Relaxed surfaces of NiMnFeS4 (Imma)

Miller indices refer to the conventional cell with roughly a = 6.8 Å, b = 6.9 Å, c = 9.7 Å. A slab's termination, or an adsorbate's site, needn't be the most stable one. Unless it was free, the lattice is the bulk crystal's, which may come from another functional.

A (101) slab (4 Fe, 4 Mn, 4 Ni and 16 S atoms, net moment 3.9 μB), relaxed in r2SCAN with the first 11 atoms held:
28
Lattice="6.9301 0 0 -3.4651 6.0309 0 0 0 24.9369" pbc="T T F"
S 5.198 1.041 11.287
S 1.733 0.883 11.398
S -0.117 4.062 11.383
S 3.582 4.062 11.383
Fe 1.733 3.045 12.105
Ni -1.733 5.035 12.832
Fe 5.198 0.994 13.56
S -1.733 3.155 14.266
S -3.348 6.008 14.282
S -0.117 6.008 14.282
S 1.733 2.998 14.378
Ni 5.198 1.045 7.491
Fe 1.733 3.02 7.933
S -0.104 2.025 8.53
S 3.569 2.025 8.53
S 1.733 5.142 8.467
S -1.733 5.039 8.719
Ni -1.733 3.075 9.992
Mn -3.434 6.018 9.999
Mn -0.031 6.018 9.999
Ni 1.733 1.03 15.685
Mn 0.012 4.022 15.731
Mn 3.453 4.022 15.731
Fe 5.198 1.033 16.244
S -1.733 5.063 16.914
S 0.098 2.054 17.003
S 3.367 2.054 17.003
S 1.733 4.949 17.04

A (001) slab (6 Fe, 6 Mn, 6 Ni and 24 S atoms, net moment 6 μB), relaxed in r2SCAN:
42
Lattice="6.9301 0 0 0 6.9796 0 0 0 29.2293" pbc="T T F"
S 5.283 1.815 7.055
S 5.283 5.165 7.055
Mn 5.28 0 8.194
Fe 5.285 3.49 8.423
S 0.234 0 9.571
S 3.397 0 9.57
S 0.291 3.49 9.685
S 3.346 3.49 9.685
Ni 1.817 1.741 9.81
Ni 1.817 5.239 9.81
Fe 5.281 0 10.897
S 1.817 1.823 12.119
Mn 0.063 3.49 12.135
Mn 3.569 3.49 12.132
S 1.817 5.157 12.119
S 5.281 1.8 12.238
S 5.281 5.179 12.238
Fe 1.817 0 13.439
Ni 5.282 1.745 14.615
S 3.671 3.49 14.555
S 6.893 3.49 14.557
Ni 5.282 5.235 14.615
S 3.671 0 14.675
S 6.893 0 14.672
Fe 1.817 3.49 15.79
S 5.281 1.69 16.991
S 5.281 5.29 16.991
Mn 0.063 0 17.095
Mn 3.569 0 17.097
S 1.817 1.667 17.11
S 1.817 5.313 17.11
Fe 5.281 3.49 18.332
Ni 1.817 1.749 19.419
Ni 1.817 5.231 19.419
S 0.291 0 19.544
S 3.346 0 19.544
S 0.234 3.49 19.658
S 3.397 3.49 19.659
Fe 5.285 0 20.806
Mn 5.28 3.49 21.035
S 5.283 1.675 22.174
S 5.283 5.305 22.174

A (110) slab (6 Fe, 6 Mn, 6 Ni and 24 S atoms, net moment 6.1 μB), relaxed in r2SCAN with the first 14 atoms held:
42
Lattice="6.9554 0 0 -0.0011 6.9554 0 0 0 27.8869" pbc="T T F"
Fe 1.727 6.905 12.058
S 3.549 3.413 13.229
S 6.828 3.414 13.204
Ni 5.179 1.702 13.287
Mn 5.179 5.179 13.287
S 6.808 6.946 13.345
S 3.53 6.945 13.37
Fe 1.675 3.454 14.517
S 5.14 1.599 15.663
S 5.139 5.277 15.688
Ni 3.427 6.906 15.746
Mn 6.905 6.906 15.746
S 1.716 1.58 15.804
S 1.715 5.257 15.829
S 0.264 3.466 7.963
S 0.136 6.88 8
S 3.339 6.887 8.096
S 3.248 3.452 8.161
Mn 1.72 1.606 8.384
Ni 1.731 5.244 8.427
Fe 5.293 3.421 8.978
Fe 5.242 6.923 9.256
S 5.249 1.816 10.699
S 1.661 5.129 10.723
S 5.254 5.054 10.656
S 1.653 1.752 10.791
Mn 3.339 3.431 10.828
Ni 0.078 3.446 10.915
Fe 5.17 3.419 16.895
S 0.034 3.449 18.149
S 3.296 3.439 18.088
Mn 1.682 1.682 18.219
Ni 1.677 5.133 18.201
S 0.047 6.874 18.188
S 3.334 6.866 18.166
Fe 5.146 6.892 19.536
Ni 6.848 3.411 20.434
Mn 3.469 3.428 20.456
S 1.608 4.869 20.546
S 1.617 1.963 20.556
S 5.183 1.848 20.78
S 5.201 4.972 20.792
